Relaxed structures from a DFT study of these cases:
- solid Ru(acac)3; molecular crystal, 4 formula units per primitive cell, an ordered model of a disordered crystal
- gaseous Ru(acac)3; 4 formula units per primitive cell, an ordered model of a disordered crystal

They can include metastable forms, forms that only their symmetry keeps from distorting, and reference structures, such as a clean host or a free molecule. Many lattices were held, and may come from another functional.

The crystal (RuC15H21O6, net moment 4 μB), relaxed in rev-vdW-DF2 with the lattice free:
{"group": "P2_1/c", "cell": {"a": 13.783, "b": 7.417, "c": 15.942, "beta": 99.65}, "sites": [["C", "4e", 0.0379, 0.7035, 0.588], ["C", "4e", 0.06, 0.2061, 0.4381], ["C", "4e", 0.07, 0.0226, 0.4209], ["C", "4e", 0.1416, 0.1583, 0.7549], ["C", "4e", 0.1577, 0.5785, 0.9355], ["C", "4e", 0.1594, 0.7319, 0.4024], ["C", "4e", 0.1933, 0.244, 0.6891], ["C", "4e", 0.2255, 0.076, 0.2008], ["C", "4e", 0.2701, 0.5304, 0.6453], ["C", "4e", 0.2954, 0.7245, 0.6659], ["C", "4e", 0.4135, 0.1813, 0.9207], ["C", "4e", 0.4314, 0.6288, 0.8753], ["C", "4e", 0.4378, 0.1141, 0.8375], ["C", "4e", 0.4788, 0.1825, 0.5627], ["C", "4e", 0.4899, 0.2334, 0.9864], ["H", "4e", 0.0036, 0.5476, 0.891], ["H", "4e", 0.0362, 0.6193, 0.645], ["H", "4e", 0.0541, 0.6117, 0.5378], ["H", "4e", 0.0766, 0.2387, 0.7633], ["H", "4e", 0.0848, 0.6787, 0.3816], ["H", "4e", 0.0973, 0.6971, 0.1029], ["H", "4e", 0.1182, 0.0208, 0.7353], ["H", "4e", 0.1906, 0.154, 0.8171], ["H", "4e", 0.1988, 0.7298, 0.3476], ["H", "4e", 0.1999, 0.6419, 0.451], ["H", "4e", 0.2116, 0.0114, 0.2593], ["H", "4e", 0.2589, 0.7247, 0.2174], ["H", "4e", 0.2747, 0.6906, 0.1092], ["H", "4e", 0.3731, 0.5764, 0.908], ["H", "4e", 0.3756, 0.7398, 0.6856], ["H", "4e", 0.3761, 0.0361, 0.8028], ["H", "4e", 0.4016, 0.7484, 0.8387], ["H", "4e", 0.4347, 0.7136, 0.5249], ["H", "4e", 0.4496, 0.2296, 0.7965], ["H", "4e", 0.4509, 0.5286, 0.8302], ["H", "4e", 0.4946, 0.5323, 0.6522], ["O", "4e", 0.1306, 0.1873, 0.972], ["O", "4e", 0.2034, 0.1425, 0.6251], ["O", "4e", 0.2413, 0.5188, 0.9739], ["O", "4e", 0.2919, 0.0234, 0.0731], ["O", "4e", 0.321, 0.1947, 0.9236], ["O", "4e", 0.3954, 0.1448, 0.587], ["Ru", "4e", 0.2646, 0.228, 0.527]]}

A free molecule (15 C, 21 H, 6 O and 1 Ru atoms, net moment 1 μB), relaxed in rev-vdW-DF2:
43
pbc="F F F"
H -0.336 3.827 2.226
H 3.437 -0.297 -2.264
H -2.624 -3.571 -0.276
H -3.528 3.003 1.146
H -2.717 3.77 -0.229
H -2.436 4.397 1.426
H 1.665 3.488 3.345
H 2.81 2.409 2.484
H 1.873 1.78 3.847
H 1.484 2.228 -3.513
H 2.402 2.984 -2.202
H 3.197 1.772 -3.255
H 2.585 -3.415 -1.084
H 4.001 -2.394 -1.487
H 3.519 -2.66 0.218
H -1.471 -2.525 -3.366
H -2.831 -3.387 -2.577
H -3.005 -1.682 -3.102
H -1.296 -3.423 2.873
H -2.775 -2.458 3.006
H -2.775 -3.946 2.007
O -1.615 1.408 0.336
O 0.93 0.814 1.574
O 0.692 1.252 -1.188
O 1.204 -1.416 -0.061
O -1.176 -0.793 -1.412
O -1.102 -1.173 1.454
C -0.325 2.85 1.743
C 2.529 -0.219 -1.666
C -2.061 -2.644 -0.171
C -1.45 2.518 0.957
C 0.755 2.013 2.036
C 1.789 0.967 -1.809
C 2.23 -1.315 -0.839
C -1.81 -1.922 -1.341
C -1.738 -2.242 1.144
C -2.594 3.49 0.829
C 1.832 2.465 2.986
C 2.259 2.042 -2.754
C 3.148 -2.51 -0.808
C -2.315 -2.423 -2.668
C -2.182 -3.077 2.317
Ru -0.176 0.015 0.116

A free molecule (15 C, 21 H, 6 O and 1 Ru atoms, net moment 1 μB), relaxed in rev-vdW-DF2:
43
pbc="F F F"
H -0.652 3.272 2.419
H 3.951 0.055 -2.026
H -3.391 -2.867 -0.053
H -2.887 3.332 -0.181
H -2.74 3.738 1.558
H -3.638 2.28 1.029
H 2.692 2.469 2.481
H 1.939 1.426 3.698
H 1.374 3.116 3.509
H 1.841 2.198 -3.646
H 2.314 3.104 -2.201
H 3.527 2.091 -3.05
H 4.624 -2.05 -1.322
H 3.957 -2.44 0.293
H 3.303 -3.249 -1.14
H -2.109 -2.74 -3.287
H -3.632 -2.929 -2.358
H -3.2 -1.358 -3.101
H -2.569 -1.823 3.148
H -3.31 -3.184 2.242
H -1.624 -3.288 2.841
O -1.498 1.095 0.045
O 1.14 0.704 1.285
O 0.824 1.067 -1.48
O 1.536 -1.497 -0.348
O -1.018 -1.101 -1.572
O -0.776 -1.308 1.302
C -0.48 2.407 1.779
C 2.952 -0.031 -1.599
C -2.499 -2.241 -0.08
C -1.509 2.081 0.879
C 0.747 1.742 1.947
C 2.055 1.004 -1.882
C 2.662 -1.219 -0.894
C -2.056 -1.82 -1.353
C -1.854 -2.009 1.139
C -2.762 2.917 0.831
C 1.736 2.23 2.973
C 2.475 2.161 -2.747
C 3.709 -2.295 -0.77
C -2.803 -2.248 -2.589
C -2.384 -2.619 2.409
Ru 0.034 -0.171 -0.127
